Relaxed crystal structures

Al2Te3 (C2/m), relaxed in r2SCAN+D4:
{"group": "C2/m", "cell": {"a": 7.242, "b": 12.701, "c": 7.567, "beta": 103.65}, "sites": [["Al", "8j", 0.1591, 0.346, 0.866], ["Te", "8j", 0.2211, 0.339, 0.2288], ["Te", "4i", 0.2138, 0, 0.2864]]}

Al2Te3 (P21/c), relaxed in r2SCAN+D4:
{"group": "P2_1/c", "cell": {"a": 7.213, "b": 12.939, "c": 14.419, "beta": 90.01}, "sites": [["Al", "4e", 0.0695, 0.0696, 0.3156], ["Al", "4e", 0.0809, 0.7486, 0.8098], ["Al", "4e", 0.4208, 0.0906, 0.6961], ["Al", "4e", 0.4299, 0.0929, 0.1776], ["Te", "4e", 0.0742, 0.0771, 0.1301], ["Te", "4e", 0.0799, 0.7405, 0.1334], ["Te", "4e", 0.0934, 0.0927, 0.6079], ["Te", "4e", 0.4103, 0.7421, 0.8952], ["Te", "4e", 0.4176, 0.0775, 0.8727], ["Te", "4e", 0.4251, 0.0845, 0.3628]]}

Al2Te3 (P21/c), relaxed in r2SCAN+D4:
{"group": "P2_1/c", "cell": {"a": 7.218, "b": 12.958, "c": 7.21, "beta": 90.99}, "sites": [["Al", "4e", 0.1351, 0.987, 0.8208], ["Al", "4e", 0.1163, 0.8294, 0.332], ["Te", "4e", 0.2351, 0.0034, 0.1769], ["Te", "4e", 0.2887, 0.8247, 0.6639], ["Te", "4e", 0.7638, 0.8428, 0.3286]]}

Si2Te3I2 (P-4), relaxed in r2SCAN+D4:
{"group": "P-4", "cell": {"a": 9.099, "c": 6.715}, "sites": [["Si", "4h", 0.4276, 0.7948, 0.0173], ["Te", "4h", 0.6276, 0.6891, 0.2345], ["Te", "2g", 0, 0.5, 0.2151], ["I", "4h", 0.2531, 0.8789, 0.2739]]}

SiTeS (P21/c), relaxed in r2SCAN+D4:
{"group": "P2_1/c", "cell": {"a": 6.986, "b": 7.705, "c": 6.739, "beta": 96.61}, "sites": [["Si", "4e", 0.8723, 0.8739, 0.0534], ["S", "4e", 0.1812, 0.8772, 0.0847], ["Te", "4e", 0.7174, 0.8815, 0.3724]]}

SiTeS (P-1), relaxed in r2SCAN+D4:
{"group": "P-1", "cell": {"a": 7.037, "b": 7.773, "c": 6.715, "alpha": 89.67, "beta": 98.92, "gamma": 80.88}, "sites": [["Si", "2i", 0.8731, 0.8917, 0.0498], ["Si", "2i", 0.8737, 0.6449, 0.551], ["S", "2i", 0.1853, 0.8536, 0.0934], ["S", "2i", 0.1864, 0.5913, 0.5915], ["Te", "2i", 0.7204, 0.9238, 0.3648], ["Te", "2i", 0.7198, 0.6571, 0.8665]]}

SiTeS (P21/c), relaxed in r2SCAN+D4:
{"group": "P2_1/c", "cell": {"a": 7.784, "b": 7.724, "c": 6.687, "beta": 118.06}, "sites": [["Si", "4e", 0.8711, 0.8754, 0.0036], ["S", "4e", 0.1832, 0.879, 0.165], ["Te", "4e", 0.7169, 0.8837, 0.2609]]}

SiTeSe (P21/c), relaxed in r2SCAN+D4:
{"group": "P2_1/c", "cell": {"a": 8.003, "b": 8.019, "c": 6.742, "beta": 120.11}, "sites": [["Si", "4e", 0.8699, 0.871, 0.0032], ["Se", "4e", 0.2004, 0.8772, 0.1823], ["Te", "4e", 0.7216, 0.8807, 0.2562]]}

SiTeS (P-1), relaxed in r2SCAN+D4:
{"group": "P-1", "cell": {"a": 7.85, "b": 8.279, "c": 6.354, "alpha": 92.4, "beta": 120.31, "gamma": 87.58}, "sites": [["Si", "2i", 0.8803, 0.8787, 0.998], ["Si", "2i", 0.8775, 0.6508, 0.5209], ["Te", "2i", 0.7253, 0.8941, 0.2594], ["Te", "2i", 0.2443, 0.6141, 0.7045], ["S", "2i", 0.7661, 0.6681, 0.7709], ["S", "2i", 0.195, 0.8908, 0.1745]]}

SiTeS (Pnnn), relaxed in r2SCAN+D4:
{"group": "Pnnn", "origin": 1, "cell": {"a": 11.124, "b": 5.458, "c": 11.956}, "sites": [["Si", "2a", 0, 0, 0], ["Si", "2c", 0, 0, 0.5], ["Si", "4k", 0, 0, 0.2326], ["S", "8m", 0.1024, 0.2126, 0.1151], ["Te", "8m", 0.1319, 0.767, 0.3653]]}
